Relaxed structures from a DFT study of the gas-phase oxidative addition RhCp(CO) + SiH2Cl2 → Rh(SiH2Cl)CpCl(CO)

They can include metastable forms and fragments. Learned potentials proposed many of the starting structures.

A free molecule (6 C, 2 Cl, 7 H, 1 O, 1 Rh and 1 Si atoms, singlet), relaxed in ωB97X-D3(BJ):
18
pbc="F F F"
Rh 0.119 -0.618 0
C -1.688 0.624 -0.225
H -2.221 0.689 -1.172
C -1.99 -0.302 0.849
H -2.758 -1.074 0.817
C -1.075 -0.079 1.884
H -1.012 -0.629 2.822
C -0.169 0.975 1.459
H 0.642 1.398 2.05
C -0.624 1.467 0.198
H -0.178 2.284 -0.367
C 1.625 -1.574 0.573
O 2.536 -2.16 0.919
Cl -0.305 -2.153 -1.708
Si 1.437 0.004 -1.784
H 0.614 0.547 -2.884
H 2.405 -1.008 -2.248
Cl 2.642 1.608 -1.183

The reactants' complex (6 C, 2 Cl, 7 H, 1 O, 1 Rh and 1 Si atoms, singlet), relaxed in ωB97X-D3(BJ):
18
pbc="F F F"
Rh 0.379 -0.415 0.37
C -0.874 1.482 0.378
H -0.68 2.32 -0.289
C -0.218 1.21 1.629
H 0.503 1.863 2.121
C -0.85 0.052 2.243
H -0.618 -0.357 3.226
C -1.75 -0.468 1.309
H -2.353 -1.369 1.423
C -1.735 0.392 0.138
H -2.342 0.242 -0.755
C 2.196 -0.458 0.637
O 3.336 -0.481 0.788
Cl -0.278 0.63 -3.118
Si 1.132 -0.765 -2.677
H 1.335 -1.55 -3.912
H 2.383 -0.165 -2.199
Cl 0.435 -2.162 -1.31
